Relaxed surfaces of Bi2O2S (Pnnm)

Miller indices refer to the conventional cell with roughly a = 3.9 Å, b = 12.0 Å, c = 3.8 Å. A slab's termination, or an adsorbate's site, needn't be the most stable one. Unless it was free, the lattice is the bulk crystal's, which may come from another functional.

A (010) slab (8 Bi, 8 O and 4 S atoms), relaxed in r2SCAN+rVV10:
20
Lattice="3.8297 0 0 0 7.716 0 0 0 26.3749" pbc="T T F"
S 1.915 1.838 7.568
Bi 0 3.377 8.79
Bi 0 7.616 8.993
O 0 5.678 10.143
O 0 1.713 10.242
O 1.915 3.635 10.22
O 1.915 7.579 10.198
Bi 1.915 5.498 11.374
Bi 1.915 1.716 11.575
S 0 0 13.187
S 0 3.858 13.187
Bi 1.915 6 14.8
Bi 1.915 2.218 15.001
O 0 6.003 16.133
O 1.915 0.137 16.177
O 0 2.038 16.232
O 1.915 4.081 16.155
Bi 0 0.1 17.382
Bi 0 4.339 17.585
S 1.915 5.878 18.807

A (021) slab (16 Bi, 16 O and 8 S atoms), relaxed in r2SCAN+rVV10 with the first 12 atoms held:
40
Lattice="3.858 0 0 0 14.1645 0 0 0 27.1085" pbc="T T F"
Bi 1.651 7.55 11.825
Bi 3.58 4.378 12.062
S 1.929 1.905 12.749
O 1.736 5.44 12.745
O 2.122 12.534 12.753
Bi 0.278 13.596 13.435
Bi 2.207 10.425 13.673
O 3.665 4.417 14.364
S 0 7.952 14.36
O 0.193 11.487 14.356
Bi 1.651 5.479 15.046
Bi 3.58 2.307 15.284
Bi 1.907 0.091 7.295
O 0.153 1.384 7.7
O 3.667 8.461 7.876
S 0.18 12.29 7.917
Bi 1.468 9.545 8.602
Bi 3.656 6.452 8.838
O 2.062 0.452 9.405
O 1.749 7.439 9.446
S 1.956 3.951 9.563
Bi 0.151 1.805 9.79
Bi 2.141 12.632 10.479
S 0.145 9.945 10.915
O 3.697 6.489 11.04
O 0.187 13.57 11.218
O 2.116 10.451 15.89
O 1.768 3.368 16.068
S 2.074 14.076 16.194
Bi 0.212 11.389 16.63
Bi 2.08 8.051 17.319
S 0.027 5.905 17.545
O 3.678 2.418 17.663
O 0.133 9.404 17.703
Bi 1.727 3.405 18.271
Bi 3.397 0.311 18.506
O 1.738 1.395 19.232
S 2.109 11.731 19.192
O 2.082 8.472 19.408
Bi 3.836 9.766 19.814

A (031) slab (16 Bi, 16 O and 8 S atoms), relaxed in r2SCAN+rVV10 with the first 20 atoms held:
40
Lattice="3.858 0 0 0 16.5519 0 0 0 24.0986" pbc="T T F"
O 3.665 7.767 9.987
O 2.122 16.043 9.987
Bi 3.58 5.519 10.479
Bi 2.207 13.795 10.479
S 1.929 2.959 10.671
S 0 11.235 10.671
Bi 0.278 0.4 10.863
Bi 1.651 8.676 10.863
O 1.736 6.427 11.355
O 0.193 14.703 11.355
O 3.665 5.109 12.744
O 2.122 13.385 12.744
Bi 3.58 2.86 13.236
Bi 2.207 11.136 13.236
S 1.929 0.301 13.428
S 0 8.577 13.428
Bi 1.651 6.018 13.62
Bi 0.278 14.293 13.62
O 1.736 3.769 14.112
O 0.193 12.045 14.112
O 2.206 2.105 7.229
O 3.581 10.381 7.229
Bi 3.62 7.963 7.786
Bi 2.167 16.239 7.786
Bi 0.475 2.886 8.104
S 1.74 5.9 8.066
Bi 1.454 11.162 8.104
S 0.189 14.176 8.066
O 0.233 0.78 8.65
O 1.696 9.056 8.65
O 3.625 2.48 15.449
O 2.162 10.756 15.449
Bi 3.383 0.375 15.995
S 3.669 5.636 16.032
Bi 2.404 8.651 15.995
S 2.118 13.912 16.032
Bi 1.691 3.573 16.313
Bi 0.238 11.849 16.313
O 1.652 1.155 16.869
O 0.277 9.431 16.869

A (010) slab (16 Bi, 16 O and 8 S atoms), relaxed in r2SCAN+rVV10 with the first 22 atoms held:
40
Lattice="3.8297 0 0 0 7.716 0 0 0 38.2898" pbc="T T F"
S 0 0 13.187
S 0 3.858 13.187
Bi 1.915 2.207 14.896
Bi 1.915 6.065 14.896
O 1.915 0.193 16.159
O 0 2.122 16.174
O 1.915 4.051 16.159
O 0 5.98 16.174
Bi 0 0.278 17.436
Bi 0 4.136 17.436
S 1.915 1.929 19.145
S 1.915 5.787 19.145
Bi 0 3.58 20.854
Bi 0 7.438 20.854
O 0 1.736 22.116
O 1.915 3.665 22.131
O 0 5.594 22.116
O 1.915 7.523 22.131
Bi 1.915 1.651 23.393
Bi 1.915 5.509 23.393
S 0 0 25.102
S 0 3.858 25.102
S 1.915 1.838 7.553
Bi 0 3.356 8.768
Bi 0 7.573 8.999
O 0 1.692 10.219
O 1.915 3.624 10.221
O 0 5.671 10.165
O 1.915 7.563 10.188
Bi 1.915 5.473 11.404
Bi 1.915 1.703 11.539
Bi 1.915 6.013 26.751
Bi 1.915 2.243 26.886
O 1.915 0.153 28.102
O 0 2.045 28.124
O 1.915 4.092 28.068
O 0 6.024 28.071
Bi 0 0.143 29.291
Bi 0 4.36 29.522
S 1.915 5.878 30.737
